Relaxed structures from a DFT study of these cases:
- bis(cyclopentadienyl)dimethylhafnium adsorbed on a full inhibitor layer of butylphosphonic acid (bound by BuPO3H2 + OH* → PC4H10O3* + H2O; 3.4 per nm²) on amorphous SiO2 with 4.1 OH per nm²
- the reaction [C4H9O3P]H* + HfCp2Me2 → [C4H9O3P]Hf(C5H5)2Me* + CH4 (HfCp2Me2 = bis(cyclopentadienyl)dimethylhafnium) at a full inhibitor layer of butylphosphonic acid (bound by BuPO3H2 + OH* → PC4H10O3* + H2O; 3.4 per nm²) on amorphous SiO2 with 4.1 OH per nm²
- the reaction O-H* + HfCp2Me2 → O-Hf(C5H5)2Me* + CH4 (HfCp2Me2 = bis(cyclopentadienyl)dimethylhafnium) at a full inhibitor layer of butylphosphonic acid (bound by BuPO3H2 + OH* → PC4H10O3* + H2O; 3.4 per nm²) on amorphous SiO2 with 4.1 OH per nm²
- bis(cyclopentadienyl)dimethylhafnium adsorbed on a full inhibitor layer of butylphosphonic acid (bound by BuPO3H2 + OH* → PC4H10O3* + H2O; 3.4 per nm²), less one molecule per cell, on amorphous SiO2 with 4.1 OH per nm²
- the reaction [C4H9O3P]H* + HfCp2Me2 → [C4H9O3P]Hf(C5H5)2Me* + CH4 (HfCp2Me2 = bis(cyclopentadienyl)dimethylhafnium) at a full inhibitor layer of butylphosphonic acid (bound by BuPO3H2 + OH* → PC4H10O3* + H2O; 3.4 per nm²), less one molecule per cell, on amorphous SiO2 with 4.1 OH per nm²
- the reaction O-H* + HfCp2Me2 → O-Hf(C5H5)2Me* + CH4 (HfCp2Me2 = bis(cyclopentadienyl)dimethylhafnium) at a full inhibitor layer of butylphosphonic acid (bound by BuPO3H2 + OH* → PC4H10O3* + H2O; 3.4 per nm²), less one molecule per cell, on amorphous SiO2 with 4.1 OH per nm²

They can include metastable forms and reference structures, such as a clean host or a free molecule. Learned potentials proposed many of the starting structures, and made any amorphous part.

A slab (C27H60HfO68P4Si29), relaxed in r2SCAN+rVV10 with the first 34 atoms held:
189
Lattice="12.0481 0 0 -0.1842 12.0409 0 0 0 32.5" pbc="T T F"
H 6.495 8.504 6
H 1.397 2.37 6.221
H 5.891 4.253 6.189
H 11.44 11.547 6.236
O 0.269 11.591 6.618
O 0.771 2.226 6.933
O 8.161 3.645 7.092
H 10.633 4.226 7.212
Si 6.606 3.958 7.436
Si 6.571 8.685 7.449
Si 0.771 0.764 7.654
O 7.192 10.182 7.744
H 2.94 4.14 7.884
Si 9.444 3.98 8.027
O 5.941 2.668 8.148
O 7.549 7.546 8.092
O 5.076 8.57 8.086
O 2.237 0.405 8.21
O 6.488 5.182 8.481
O 9.145 0.083 8.704
O 11.695 0.874 8.784
O 9.067 5.368 8.81
O 3.884 10.753 8.875
O 9.703 2.679 8.951
Si 7.654 6.183 8.968
Si 7.948 10.878 9.001
Si 3.326 0.06 9.347
Si 10.2 1.178 9.301
Si 4.285 9.267 9.312
O 8.806 9.659 9.647
O 2.968 8.441 9.835
O 6.863 11.426 10.101
O 5.329 9.28 10.562
O 2.308 11.819 10.685
Si 3.002 4.316 9.333
O 3.026 5.907 9.499
O 4.473 1.164 9.666
Si 5.35 2.525 9.653
O 4.36 3.743 9.985
O 1.783 3.646 10.162
O 7.303 6.478 10.509
Si 2.857 7.041 10.605
O 6.542 2.7 10.743
O 10.331 1.078 10.902
Si 9.234 9.469 11.195
O 1.411 6.833 11.314
O 10.747 9.955 11.389
O 11.731 3.269 11.546
O 4.125 7.067 11.636
O 9.074 3.179 11.712
Si 1.292 3.34 11.678
O 9.029 7.964 11.738
Si 7.128 11.47 11.739
Si 10.464 2.349 11.909
Si 7.617 2.494 11.925
Si 7.68 7.085 11.948
Si 4.995 8.431 11.944
O 7.862 0.907 12.018
Si 1.987 0.33 12.11
O 8.285 10.416 12.076
O 1.986 1.959 12.198
O 0.282 11.893 12.254
O 6.448 7.995 12.504
O 1.639 4.609 12.666
Si 11.471 10.607 12.67
Si 1.106 6.146 12.754
O 4.009 9.295 12.893
O 6.029 11.172 12.903
O 7.975 5.878 12.973
O 0.415 9.423 13.155
O 11.612 6.225 13.282
O 2.669 11.624 13.254
O 10.754 1.784 13.388
O 7.155 2.923 13.419
O 1.872 7.151 13.803
O 10.399 11.169 13.764
Si 3.345 10.325 13.953
H 4.21 6.112 14.064
Si 1.123 8.534 14.301
Si 10.253 0.609 14.365
Si 8.479 5.618 14.479
O 5.025 6.429 14.476
O 8.703 0.942 14.642
O 9.269 4.221 14.617
Si 5.928 11.408 14.556
O 6.105 0.982 14.744
Si 7.405 1.925 14.676
Si 11.146 6.665 14.794
O 9.544 6.8 14.88
O 2.28 9.495 14.888
O 4.452 10.87 14.96
O -0.113 8.029 15.238
O 5.137 4.057 15.407
H 9.622 3.998 15.508
O 7.167 5.691 15.469
P 5.613 5.451 15.578
O 6.948 10.748 15.58
O 11.056 0.633 15.778
O 11.69 5.527 15.815
H 1.5 11.693 15.91
O 0.85 2.386 15.962
O 7.522 2.768 16.083
H 7.481 8.214 16.216
P 0.189 1.231 16.636
H 5.161 3.026 16.612
H 3.199 6.821 16.63
H 9.048 8.832 16.68
H 1.017 3.516 16.948
C 1.179 11.967 16.921
O 10.38 3.848 17.148
H 3.25 5.127 17.084
C 8.038 8.629 17.064
H 4.485 9.014 17.071
P 11.478 4.869 17.231
C 5.164 6.12 17.165
H 5.597 7.118 17.246
C 3.64 6.115 17.344
H 2.221 0.438 17.372
P 6.956 2.186 17.431
O 5.411 2.415 17.386
H -0.125 10.289 17.381
H 1.595 9.987 17.544
H 4.157 11.625 17.49
O 7.34 0.752 17.571
O 0.826 4.297 17.598
Hf 7.089 10.595 17.606
C 0.813 10.73 17.739
H 8.127 7.848 17.824
H 10.992 2.382 17.882
H 5.648 5.49 17.919
C 4.872 9.561 17.919
H 9.565 11.217 17.881
O 11.564 1.581 18.009
H 10.136 6.553 18.139
C 4.681 10.945 18.145
H 7.555 4.256 18.345
H 11.842 6.96 18.315
C 11.117 6.147 18.418
C 7.626 3.226 18.712
H 8.694 3.01 18.788
H 2.085 6.48 18.751
C 3.178 6.464 18.758
C 9.073 10.975 18.831
H 3.502 7.474 19.018
C 5.687 9.06 18.967
H 6.033 8.047 19.09
H 9.649 8.819 19.099
C 0.738 10.979 19.245
C 5.37 11.29 19.329
H 3.371 4.453 19.546
H 11.838 11.458 19.503
H 1.535 11.676 19.531
H 8.891 0.994 19.645
C 9.395 9.763 19.555
H 5.635 0.24 19.746
H 0.163 8.95 19.689
C 3.65 5.475 19.815
C 11.095 5.59 19.848
C 6 10.134 19.832
C 8.889 11.991 19.843
H 5.847 3.279 19.934
H 10.512 4.662 19.871
H 4.736 5.506 19.947
H 1.898 9.26 19.869
C 0.9 9.682 20.022
C 6.915 3.074 20.057
H 0.066 5.319 20.14
H 7.003 2.04 20.407
H 9.468 6.789 20.582
H 7.474 5.039 20.729
H 6.663 10.09 20.684
H 3.207 5.702 20.787
H 11.037 7.531 20.776
C 10.509 6.576 20.852
C 9.315 10.024 20.906
C 7.506 4.009 21.104
H 0.749 9.832 21.092
C 9.004 11.405 21.085
H 8.566 3.765 21.236
H 9.446 9.301 21.701
H 8.867 11.902 22.037
H 5.731 4.196 22.332
C 10.586 6.063 22.282
C 6.783 3.921 22.44
H 10.058 5.113 22.394
H 11.624 5.9 22.582
H 6.823 2.905 22.838
H 10.145 6.774 22.981
H 7.229 4.589 23.178

A slab (C16H48O68P4Si29), relaxed in r2SCAN+rVV10 with the first 34 atoms held:
165
Lattice="12.0481 0 0 -0.1842 12.0409 0 0 0 30" pbc="T T F"
H 6.495 8.504 6
H 1.397 2.37 6.221
H 5.891 4.253 6.189
H 11.44 11.547 6.236
O 0.269 11.591 6.618
O 0.771 2.226 6.933
O 8.161 3.645 7.092
H 10.633 4.226 7.212
Si 6.606 3.958 7.436
Si 6.571 8.685 7.449
Si 0.771 0.764 7.654
O 7.192 10.182 7.744
H 2.94 4.14 7.884
Si 9.444 3.98 8.027
O 5.941 2.668 8.148
O 7.549 7.546 8.092
O 5.076 8.57 8.086
O 2.237 0.405 8.21
O 6.488 5.182 8.481
O 9.145 0.083 8.704
O 11.695 0.874 8.784
O 9.067 5.368 8.81
O 3.884 10.753 8.875
O 9.703 2.679 8.951
Si 7.654 6.183 8.968
Si 7.948 10.878 9.001
Si 3.326 0.06 9.346
Si 10.2 1.178 9.301
Si 4.285 9.267 9.312
O 8.806 9.659 9.647
O 2.968 8.441 9.835
O 6.863 11.426 10.101
O 5.329 9.28 10.562
O 2.308 11.819 10.685
Si 3.009 4.296 9.33
O 3.01 5.891 9.468
O 4.47 1.164 9.659
Si 5.36 2.515 9.663
O 4.377 3.745 9.989
O 1.797 3.598 10.152
O 7.323 6.458 10.52
Si 2.859 7.025 10.576
O 6.53 2.628 10.79
O 10.349 1.105 10.902
Si 9.192 9.48 11.215
O 1.413 6.805 11.284
O 10.674 10.028 11.47
O 11.726 3.291 11.557
O 4.143 7.029 11.581
Si 1.294 3.316 11.669
O 9.029 7.969 11.74
Si 7.095 11.491 11.709
O 9.033 3.171 11.779
Si 10.451 2.37 11.922
Si 4.992 8.391 11.924
O 7.952 0.865 12.039
Si 7.596 2.437 11.996
Si 7.69 7.074 11.961
Si 2.007 0.293 12.134
O 8.168 10.36 12.107
O 1.961 1.927 12.213
O 0.32 11.822 12.348
O 6.443 7.975 12.5
O 1.702 4.584 12.639
Si 1.157 6.122 12.735
O 5.854 11.331 12.734
Si 11.427 10.601 12.774
O 4.002 9.243 12.878
O 8.029 5.922 13.024
O 11.681 6.149 13.307
O 0.256 9.346 13.29
O 2.744 11.608 13.255
O 10.767 1.802 13.392
O 7.045 2.768 13.488
O 1.92 7.16 13.746
O 10.369 11.217 13.865
Si 3.366 10.276 13.953
H 4.394 5.537 14.116
O 5.12 6.138 14.318
Si 1.129 8.475 14.339
Si 10.29 0.692 14.446
H 7.941 10.289 14.438
Si 5.939 11.302 14.393
Si 8.534 5.609 14.523
O 9.178 4.145 14.581
O 8.744 0.985 14.766
Si 7.385 1.873 14.818
O 6.214 0.771 14.94
Si 11.291 6.481 14.868
O 2.263 9.493 14.869
O 7.099 10.304 14.903
O 4.539 10.728 14.949
O 9.696 6.675 14.992
O 0.028 7.836 15.357
H 9.564 3.907 15.482
O 7.278 5.847 15.547
O 11.189 0.865 15.782
O 11.894 5.269 15.77
P 5.718 5.89 15.774
O 7.37 2.806 16.143
H 5.785 8.242 16.064
H 3.36 7.468 16.258
H 11.344 10.214 16.317
O 5.135 4.694 16.413
C 5.466 7.4 16.688
H 0.83 10.979 16.742
O 10.202 3.743 16.886
P 11.535 4.39 17.047
C 4.009 7.543 17.136
C 11.869 10.759 17.107
O 0.683 3.424 17.176
H 3.94 9.696 17.199
P 11.21 0.288 17.271
H 5.1 3.163 17.285
H 6.145 7.365 17.546
H 0.392 2.505 17.571
O 5.483 2.374 17.738
P 7.05 2.472 17.667
O 9.585 11.92 17.651
H 8.995 0.525 17.846
H 3.754 6.697 17.782
C 3.725 8.855 17.865
O 7.694 1.221 18.131
O 11.901 1.275 18.143
H 6.963 4.765 18.146
H 0.294 8.929 18.093
H 2.651 8.895 18.075
H 8.591 4.11 18.349
H 10.801 6.278 18.282
C 11.587 5.528 18.428
H 0.5 6.052 18.392
C -0.116 9.906 18.376
C 7.535 3.934 18.566
H 10.916 9.718 18.739
H 5.574 9.125 18.984
H 1.701 10.812 19.083
C 4.503 9.017 19.165
C 0.732 10.504 19.493
H 4.179 9.91 19.702
H 10.458 4.273 19.774
C 11.413 4.809 19.767
H 4.355 8.157 19.825
H 0.141 4.044 19.872
H 0.263 11.419 19.863
C 7.27 3.807 20.066
H 6.238 3.483 20.238
H 1.461 8.622 20.283
H 6.863 5.897 20.353
H 7.914 3.028 20.487
H 8.54 5.456 20.609
C 0.942 9.519 20.633
C 7.51 5.127 20.791
H 10.715 6.549 20.82
C 11.473 5.768 20.949
H 0.392 6.282 20.946
H -0.013 9.202 21.058
H 1.538 9.956 21.436
H 10.299 4.548 22.3
C 7.251 5.031 22.288
C 11.265 5.058 22.279
H -0.01 4.305 22.445
H 6.214 4.75 22.487
H 7.89 4.274 22.748
H 7.444 5.98 22.79
H 11.292 5.757 23.116

A slab (C16H48O68P4Si29), relaxed in r2SCAN+rVV10 with the first 34 atoms held:
165
Lattice="12.0481 0 0 -0.1842 12.0409 0 0 0 30" pbc="T T F"
H 6.495 8.504 6
H 1.397 2.37 6.221
H 5.891 4.253 6.189
H 11.44 11.547 6.236
O 0.269 11.591 6.618
O 0.771 2.226 6.933
O 8.161 3.645 7.092
H 10.633 4.226 7.212
Si 6.606 3.958 7.436
Si 6.571 8.685 7.449
Si 0.771 0.764 7.654
O 7.192 10.182 7.744
H 2.94 4.14 7.884
Si 9.444 3.98 8.027
O 5.941 2.668 8.148
O 7.549 7.546 8.092
O 5.076 8.57 8.086
O 2.237 0.405 8.21
O 6.488 5.182 8.481
O 9.145 0.083 8.704
O 11.695 0.874 8.784
O 9.067 5.368 8.81
O 3.884 10.753 8.875
O 9.703 2.679 8.951
Si 7.654 6.183 8.968
Si 7.948 10.878 9.001
Si 3.326 0.06 9.346
Si 10.2 1.178 9.301
Si 4.285 9.267 9.312
O 8.806 9.659 9.647
O 2.968 8.441 9.835
O 6.863 11.426 10.101
O 5.329 9.28 10.562
O 2.308 11.819 10.685
Si 3.006 4.299 9.331
O 3.002 5.894 9.469
O 4.47 1.164 9.659
Si 5.355 2.518 9.661
O 4.377 3.749 9.986
O 1.798 3.596 10.152
O 7.323 6.454 10.522
Si 2.851 7.025 10.581
O 6.523 2.63 10.796
O 10.338 1.099 10.902
Si 9.193 9.482 11.214
O 1.411 6.803 11.297
O 11.722 3.285 11.54
O 10.677 10.022 11.464
O 4.138 7.033 11.58
Si 1.291 3.317 11.669
O 9.022 7.973 11.737
Si 7.09 11.488 11.709
O 9.03 3.165 11.783
Si 10.453 2.366 11.92
Si 4.986 8.389 11.919
Si 7.596 2.433 11.991
Si 7.694 7.066 11.963
Si 2.005 0.294 12.134
O 7.941 0.863 12.056
O 8.165 10.358 12.105
O 1.957 1.926 12.21
O 0.318 11.821 12.344
O 6.426 7.941 12.513
O 1.686 4.577 12.641
O 5.85 11.33 12.734
Si 1.165 6.118 12.752
Si 11.427 10.599 12.769
O 4.006 9.25 12.874
O 8.075 5.927 13.022
O 11.69 6.147 13.336
O 0.259 9.352 13.295
O 2.744 11.611 13.254
O 10.777 1.801 13.388
O 7.031 2.775 13.49
H 5.75 4.263 13.781
O 1.924 7.171 13.751
O 10.355 11.214 13.845
O 5.369 5.137 13.983
Si 3.368 10.282 13.954
Si 1.132 8.481 14.345
Si 10.308 0.687 14.442
H 7.956 10.306 14.446
Si 5.943 11.302 14.394
O 9.215 4.142 14.546
Si 8.565 5.605 14.529
O 8.764 1 14.771
Si 7.401 1.871 14.832
O 6.229 0.772 14.938
Si 11.309 6.483 14.899
O 2.271 9.497 14.873
O 7.106 10.307 14.898
O 4.543 10.732 14.948
O 9.711 6.666 15.032
H 4.084 7.289 14.967
H 5.728 7.94 14.956
H 9.626 3.872 15.429
O 0.033 7.851 15.368
P 5.685 5.638 15.452
O 7.274 5.799 15.522
C 5.036 7.299 15.506
O 11.234 0.825 15.758
O 11.929 5.294 15.816
O 7.37 2.838 16.122
H 11.331 10.203 16.234
O 5.176 4.765 16.527
O 10.287 3.625 16.794
H 0.82 10.835 16.829
C 4.846 7.799 16.947
H 4.884 8.891 16.938
O 0.779 3.341 17.009
P 11.606 4.288 17.002
H 2.704 7.808 17.038
C 11.816 10.677 17.092
P 11.257 0.259 17.255
H 0.532 2.435 17.443
H 5.182 3.286 17.386
H 3.428 6.258 17.454
C 3.535 7.339 17.579
H 5.687 7.471 17.569
P 7.136 2.594 17.689
O 9.618 11.984 17.659
O 5.579 2.5 17.84
H 9.065 0.627 17.863
H 7.07 4.91 18.014
H -0.036 8.765 18.022
O -0.019 1.216 18.091
O 7.811 1.371 18.175
H 8.707 4.266 18.168
C 11.687 9.769 18.317
H 10.859 6.022 18.449
C 7.667 4.111 18.459
C 11.656 5.272 18.497
H 0.564 5.808 18.503
H 10.629 9.686 18.588
C 3.461 7.703 19.055
H 3.606 8.775 19.207
H 1.508 10.262 19.25
H 2.497 7.433 19.489
C 0.448 10.222 19.525
H 4.236 7.18 19.621
H 0.213 3.593 19.71
H 10.542 3.899 19.737
C 11.518 4.396 19.745
H 0.17 11.243 19.797
C 7.503 4.108 19.978
H 7.17 6.225 20.108
H 6.477 3.838 20.249
H 8.851 5.758 20.247
H 8.153 3.348 20.423
H 0.49 8.258 20.45
C 7.837 5.48 20.556
C 0.255 9.293 20.715
C 11.687 5.179 21.041
H 0.621 5.664 21.041
H 10.947 5.987 21.085
H 11.268 9.312 21.063
H 0.894 9.576 21.553
C 7.726 5.532 22.072
H 0.273 3.505 22.257
H 10.583 3.781 22.273
C 11.553 4.281 22.262
H 6.72 5.264 22.401
H 8.424 4.836 22.542
H 7.946 6.53 22.454
H 11.651 4.846 23.19

A slab (C28H64HfO68P4Si29), relaxed in r2SCAN+rVV10 with the first 34 atoms held:
194
Lattice="12.0481 0 0 -0.1842 12.0409 0 0 0 32.5" pbc="T T F"
H 6.495 8.504 6
H 1.397 2.37 6.221
H 5.891 4.253 6.189
H 11.44 11.547 6.236
O 0.269 11.591 6.618
O 0.771 2.226 6.933
O 8.161 3.645 7.092
H 10.633 4.226 7.212
Si 6.606 3.958 7.436
Si 6.571 8.685 7.449
Si 0.771 0.764 7.654
O 7.192 10.182 7.744
H 2.94 4.14 7.884
Si 9.444 3.98 8.027
O 5.941 2.668 8.148
O 7.549 7.546 8.092
O 5.076 8.57 8.086
O 2.237 0.405 8.21
O 6.488 5.182 8.481
O 9.145 0.083 8.704
O 11.695 0.874 8.784
O 9.067 5.368 8.81
O 3.884 10.753 8.875
O 9.703 2.679 8.951
Si 7.654 6.183 8.968
Si 7.948 10.878 9.001
Si 3.326 0.06 9.347
Si 10.2 1.178 9.301
Si 4.285 9.267 9.312
O 8.806 9.659 9.647
O 2.968 8.441 9.835
O 6.863 11.426 10.101
O 5.329 9.28 10.562
O 2.308 11.819 10.685
Si 3.014 4.292 9.329
O 3.03 5.889 9.448
O 4.473 1.16 9.658
Si 5.368 2.51 9.674
O 4.379 3.738 9.994
O 1.794 3.606 10.151
O 7.316 6.462 10.515
Si 2.866 7.017 10.56
O 6.514 2.605 10.834
O 10.342 1.11 10.903
Si 9.197 9.475 11.209
O 1.415 6.785 11.252
O 10.678 10.028 11.449
O 11.714 3.29 11.558
O 4.151 7.02 11.564
Si 1.285 3.313 11.665
O 9.038 7.963 11.73
Si 7.098 11.484 11.71
O 9.011 3.161 11.822
Si 10.439 2.37 11.932
Si 4.995 8.38 11.917
Si 7.694 7.076 11.952
Si 2.007 0.291 12.133
O 7.968 0.846 12.059
Si 7.58 2.413 12.051
O 8.161 10.34 12.104
O 1.953 1.924 12.202
O 0.32 11.822 12.351
O 6.451 7.98 12.494
O 1.694 4.579 12.636
Si 1.153 6.119 12.708
O 5.86 11.335 12.743
Si 11.42 10.601 12.759
O 4.005 9.23 12.871
O 8.043 5.923 13.006
O 2.749 11.593 13.242
O 11.672 6.158 13.271
O 0.242 9.346 13.288
O 10.763 1.804 13.401
O 7.029 2.696 13.556
O 1.917 7.167 13.705
O 10.34 11.209 13.826
H 4.479 5.396 13.947
Si 3.37 10.265 13.942
O 5.096 6.099 14.186
H 3.978 2.03 14.346
Si 1.13 8.471 14.32
H 7.874 10.115 14.277
Si 10.305 0.675 14.446
Si 5.961 11.26 14.397
Si 8.495 5.672 14.534
O 9.046 4.178 14.644
O 8.785 0.996 14.841
Si 11.298 6.473 14.838
Si 7.398 1.841 14.915
O 2.263 9.487 14.856
O 7.124 10.245 14.866
O 4.546 10.703 14.942
O 6.267 0.691 15.032
H 2.668 3.034 15.027
O 9.711 6.682 14.988
C 3.361 2.219 15.223
O 0.045 7.814 15.342
H 2.788 1.321 15.46
H 9.521 3.913 15.493
O 7.232 6.083 15.492
O 11.287 0.774 15.73
O 11.917 5.247 15.711
P 5.665 5.886 15.664
H 3.093 7.213 15.977
H 4.008 2.492 16.054
H 5.358 8.231 16.068
H 11.25 10.168 16.109
O 7.364 2.731 16.259
O 5.249 4.611 16.26
C 5.136 7.307 16.611
O 0.782 3.258 16.812
O 10.296 3.594 16.762
H 0.774 10.578 16.799
P 11.632 4.234 16.896
C 3.639 7.171 16.922
H 4.719 0.098 17.008
C 11.747 10.542 17.008
P 11.362 0.191 17.212
H 0.593 2.347 17.266
H 3.451 6.175 17.338
H 5.736 7.318 17.526
H 3.422 9.225 17.56
O 9.938 0.037 17.756
P 7.385 2.724 17.845
H 2.013 8.218 17.837
H 8.67 4.695 17.878
H 6.931 5.023 17.88
C 3.108 8.228 17.887
H 11.744 8.594 17.87
H 9.301 0.86 17.999
O 0.261 1.075 17.963
C 4.365 11.861 18.037
H 2.758 3.424 18.054
C 11.447 9.602 18.177
H 2.369 0.21 18.291
O 5.958 2.403 18.301
C 7.716 4.414 18.328
H 10.366 9.575 18.346
O 8.392 1.778 18.404
C 11.793 5.172 18.41
H 11.128 6.042 18.368
H 0.775 5.544 18.463
C 3.13 11.941 18.714
H 6.411 11.362 18.759
C 5.353 11.453 18.962
C 3.016 3.367 19.101
H 4.705 4.796 19.251
C 3.541 7.985 19.328
H 1.184 10.087 19.261
H 4.628 8.029 19.435
H -0.035 3.338 19.522
C 0.117 9.96 19.47
H 10.408 4.01 19.579
C 11.467 4.28 19.612
Hf 4.719 1.676 19.703
C 4.041 4.103 19.745
H 7.443 6.746 19.705
H 3.209 7.001 19.672
C 7.746 4.621 19.841
H 9.126 6.27 19.787
H 11.807 10.929 19.838
H 1.597 1.844 19.882
H 3.125 8.738 19.998
C 2.405 2.534 20.072
C 3.354 11.568 20.068
C 8.134 6.052 20.199
H 0.35 7.936 20.197
C 4.725 11.262 20.215
H 8.44 3.917 20.31
H 6.762 4.399 20.264
C -0.069 8.888 20.534
H 10.92 8.726 20.75
H 2.605 11.527 20.845
C 11.808 4.925 20.947
H 0.826 5.185 20.958
H 7.046 0.941 21.086
C 4.085 3.706 21.096
H 11.257 5.867 21.054
H 5.214 10.959 21.127
C 3.078 2.728 21.298
C 6.208 1.581 21.382
H 0.426 9.153 21.471
H 6.619 2.563 21.631
C 8.131 6.302 21.7
H 4.771 4.064 21.847
H 8.41 7.33 21.938
H 0.028 3.081 22.045
H 10.436 3.719 22.119
C 11.492 4.001 22.115
H 7.14 6.12 22.124
H 2.867 2.221 22.229
H 8.834 5.638 22.209
H 5.792 1.169 22.309
H 11.719 4.471 23.073

A slab (C27H60HfO68P4Si29), relaxed in r2SCAN+rVV10 with the first 34 atoms held:
189
Lattice="12.0481 0 0 -0.1842 12.0409 0 0 0 32.5" pbc="T T F"
H 6.495 8.504 6
H 1.397 2.37 6.221
H 5.891 4.253 6.189
H 11.44 11.547 6.236
O 0.269 11.591 6.618
O 0.771 2.226 6.933
O 8.161 3.645 7.092
H 10.633 4.226 7.212
Si 6.606 3.958 7.436
Si 6.571 8.685 7.449
Si 0.771 0.764 7.654
O 7.192 10.182 7.744
H 2.94 4.14 7.884
Si 9.444 3.98 8.027
O 5.941 2.668 8.148
O 7.549 7.546 8.092
O 5.076 8.57 8.086
O 2.237 0.405 8.21
O 6.488 5.182 8.481
O 9.145 0.083 8.704
O 11.695 0.874 8.784
O 9.067 5.368 8.81
O 3.884 10.753 8.875
O 9.703 2.679 8.951
Si 7.654 6.183 8.968
Si 7.948 10.878 9.001
Si 3.326 0.06 9.347
Si 10.2 1.178 9.301
Si 4.285 9.267 9.312
O 8.806 9.659 9.647
O 2.968 8.441 9.835
O 6.863 11.426 10.101
O 5.329 9.28 10.562
O 2.308 11.819 10.685
Si 3.012 4.29 9.329
O 3.026 5.887 9.454
O 4.473 1.161 9.659
Si 5.368 2.511 9.673
O 4.378 3.738 9.994
O 1.794 3.6 10.152
O 7.317 6.465 10.515
Si 2.865 7.018 10.561
O 6.513 2.609 10.835
O 10.342 1.105 10.903
Si 9.198 9.476 11.208
O 1.413 6.791 11.252
O 10.681 10.028 11.44
O 11.716 3.282 11.564
O 4.149 7.023 11.566
Si 1.286 3.311 11.667
O 9.041 7.965 11.733
Si 7.098 11.485 11.71
O 9.013 3.161 11.812
Si 10.437 2.364 11.931
Si 4.997 8.382 11.919
Si 7.582 2.415 12.048
Si 7.698 7.075 11.952
Si 2.01 0.293 12.135
O 7.966 0.848 12.057
O 8.163 10.343 12.105
O 1.962 1.927 12.213
O 0.321 11.826 12.349
O 6.454 7.98 12.494
O 1.692 4.582 12.633
Si 1.148 6.12 12.704
Si 11.426 10.599 12.749
O 5.86 11.337 12.744
O 4.008 9.236 12.871
O 8.055 5.915 12.996
O 11.664 6.162 13.26
O 0.256 9.347 13.27
O 2.75 11.604 13.254
O 10.75 1.793 13.4
O 7.042 2.703 13.557
O 1.913 7.162 13.708
H 4.486 5.409 13.847
O 10.343 11.195 13.82
Si 3.37 10.267 13.945
O 5.112 6.084 14.136
Si 1.128 8.471 14.313
H 7.879 10.147 14.293
Si 10.297 0.659 14.44
Si 5.953 11.274 14.399
Si 8.509 5.629 14.517
O 9.093 4.146 14.605
O 8.771 0.965 14.83
Si 11.297 6.471 14.83
Si 7.4 1.838 14.912
O 2.263 9.483 14.854
O 7.123 10.271 14.877
O 4.544 10.707 14.947
O 6.243 0.713 15.025
O 9.707 6.651 14.999
O 0.029 7.824 15.327
H 9.577 3.884 15.452
O 7.225 5.977 15.472
P 5.653 5.785 15.608
O 11.278 0.76 15.724
O 11.954 5.258 15.692
H 3.099 7.105 15.961
O 5.208 4.488 16.131
H 5.39 8.113 16.086
H 11.216 10.151 16.116
O 7.411 2.716 16.265
C 5.142 7.181 16.604
O 0.842 3.234 16.711
O 10.351 3.577 16.722
H 0.768 10.542 16.748
P 11.693 4.208 16.848
C 3.643 7.081 16.909
C 11.749 10.525 16.994
H 4.745 11.997 17.142
P 11.401 0.184 17.204
H 0.668 2.33 17.178
H 3.435 6.101 17.354
H 3.421 9.161 17.443
H 5.74 7.155 17.521
O 9.996 0.057 17.803
P 7.437 2.731 17.848
H 8.684 4.722 17.822
H 6.943 5.025 17.838
H 2.034 8.157 17.822
C 3.131 8.181 17.836
O 0.342 1.058 17.91
H 2.895 3.403 17.935
H 11.754 8.584 17.869
H 9.366 0.888 18.032
C 11.477 9.597 18.18
C 4.518 11.787 18.176
H 2.508 0.134 18.278
O 6.021 2.386 18.318
C 7.74 4.437 18.291
H 11.238 6.006 18.339
O 8.467 1.822 18.424
C 11.872 5.112 18.382
H 10.403 9.582 18.385
H 0.865 5.449 18.451
C 3.244 11.903 18.774
C 3.09 3.371 18.997
H 6.519 11.349 19.044
H 4.758 4.817 19.209
H 1.254 10.08 19.198
C 5.451 11.448 19.18
C 3.614 8.028 19.273
H 4.703 8.097 19.342
C 0.195 9.956 19.445
H -0.028 3.271 19.495
H 10.434 3.983 19.514
C 11.497 4.227 19.572
H 7.511 6.81 19.608
Hf 4.768 1.707 19.731
H 1.645 1.851 19.73
C 4.075 4.126 19.68
H 9.188 6.313 19.681
H 3.311 7.061 19.685
C 7.788 4.685 19.798
H -0.148 10.926 19.822
C 2.435 2.552 19.949
H 3.206 8.813 19.911
C 8.198 6.12 20.112
H 6.806 4.487 20.237
H 0.45 7.933 20.171
C 3.39 11.615 20.159
H 8.478 3.986 20.278
C 4.751 11.33 20.405
C 0.046 8.888 20.519
H 11.043 8.728 20.774
C 11.824 4.869 20.913
H 0.846 5.105 20.945
H 2.596 11.615 20.891
C 4.049 3.759 21.04
H 11.292 5.824 21.002
H 7.061 1.07 21.215
C 3.04 2.776 21.207
H 0.575 9.155 21.435
H 5.186 11.086 21.36
C 6.214 1.721 21.453
C 8.22 6.41 21.606
H 6.613 2.719 21.651
H 4.69 4.139 21.819
H 8.518 7.44 21.811
H -0.022 3.025 22.025
H 7.233 6.255 22.048
H 2.784 2.286 22.135
H 10.4 3.7 22.061
C 11.462 3.959 22.078
H 8.92 5.749 22.123
H 5.781 1.363 22.393
H 11.678 4.429 23.039
